Relaxed surfaces of Hf12ZrN7 (R-3)

Miller indices refer to the conventional cell with roughly a = 11.6 Å, c = 7.9 Å. A slab's termination, or an adsorbate's site, needn't be the most stable one. Unless it was free, the lattice is the bulk crystal's, which may come from another functional.

A (4-1-32) slab with Hf24N2Zr2 beyond the crystal's formula (Hf72N30Zr6), relaxed in r2SCAN:
108
Lattice="7.1542 0 0 -1.3466 18.6639 0 0 0 26.4507" pbc="T T F"
N 0.039 7.2 7.397
N 2.924 12.901 7.375
Hf 2.144 0.778 7.725
Hf 6.415 2.244 7.74
Hf 3.549 3.615 7.69
Hf 0.737 5.108 7.706
Zr 5.081 6.458 7.684
Hf 2.097 7.902 7.672
Hf -0.634 9.299 7.734
Hf 3.578 10.831 7.7
Hf 5.022 13.58 7.727
Hf 2.25 14.953 7.679
Hf -0.647 16.478 7.728
Hf 3.647 17.963 7.711
Hf 0.85 12.214 7.789
Hf 4.355 8.601 9.702
Hf 4.351 15.846 9.72
Hf 1.517 17.271 9.73
Hf 4.3 1.453 9.783
Hf 1.431 2.875 9.796
Hf 5.707 4.32 9.788
Hf 2.918 5.798 9.782
Hf 0.004 7.159 9.785
Hf 1.497 9.986 9.794
Hf 5.776 11.427 9.76
Hf 2.964 12.949 9.791
Hf 0.046 14.419 9.777
Zr 7.137 0.009 9.861
N 2.152 0.737 9.929
N 6.445 2.187 9.906
N 5.063 6.483 9.93
N -0.662 9.281 9.918
N -0.639 16.543 9.893
N 3.626 17.979 9.911
Hf 6.491 2.18 12.043
Hf -0.626 9.441 12.05
Hf -0.632 16.491 12.047
N 0.01 0.026 12.115
Hf 2.074 0.78 12.082
N 1.451 2.907 12.091
N 2.866 5.738 12.071
Hf 4.987 6.468 12.086
Hf 2.2 7.914 12.149
N 1.515 10.032 12.054
Hf 3.635 10.83 12.089
N 5.775 11.483 12.058
Zr 0.783 12.209 12.097
N 2.96 12.957 12.057
Hf 5.122 13.59 12.087
N 0.096 14.387 12.052
Hf 2.225 15.018 12.104
Hf 3.701 17.988 12.09
Hf 3.557 3.628 12.17
Hf 0.802 5.03 12.154
Hf 1.458 2.976 14.347
Hf 1.483 10.081 14.301
Hf 2.881 12.964 14.297
Hf 0.125 14.366 14.28
N 3.672 17.968 14.335
Hf 7.135 0.006 14.361
Hf 4.315 1.503 14.404
N 3.587 3.608 14.398
Hf 5.715 4.404 14.364
N 0.723 5.037 14.394
Zr 2.899 5.785 14.354
N 5.062 6.512 14.393
Hf 0.048 7.164 14.362
N 2.167 7.962 14.397
Hf 4.308 8.553 14.401
Hf 5.85 11.527 14.365
N 0.816 12.256 14.379
N 2.232 15.087 14.359
Hf 4.346 15.814 14.408
Hf 1.609 17.215 14.369
N 0.057 0.016 16.54
N 4.344 8.713 16.533
N 5.774 11.511 16.521
N 4.392 15.808 16.544
N 1.531 17.257 16.522
N 4.322 1.452 16.557
Zr 3.7 17.986 16.59
Hf 2.166 0.723 16.721
Hf 6.486 2.148 16.731
Hf 3.637 3.575 16.673
Hf 0.718 5.046 16.66
Hf 5.061 6.568 16.691
Hf 2.186 8.009 16.657
Hf -0.673 9.394 16.749
Hf 3.678 10.835 16.666
Hf 0.764 12.197 16.669
Hf 5.13 13.674 16.662
Hf 2.252 15.12 16.655
Hf -0.617 16.541 16.668
Hf 0.035 0.031 18.739
Hf 4.33 1.516 18.723
Hf 5.814 4.415 18.724
Hf 2.833 5.78 18.662
Hf 4.317 8.696 18.716
Hf 2.946 12.887 18.744
Hf 4.422 15.75 18.711
Hf 1.539 17.217 18.726
Hf 1.433 3.041 18.772
Hf 0.104 7.164 18.751
Hf 1.586 10.092 18.779
Zr 5.756 11.537 18.766
Hf 0.133 14.379 18.761
N 0.758 5.093 19.076
N 3.643 10.795 19.053
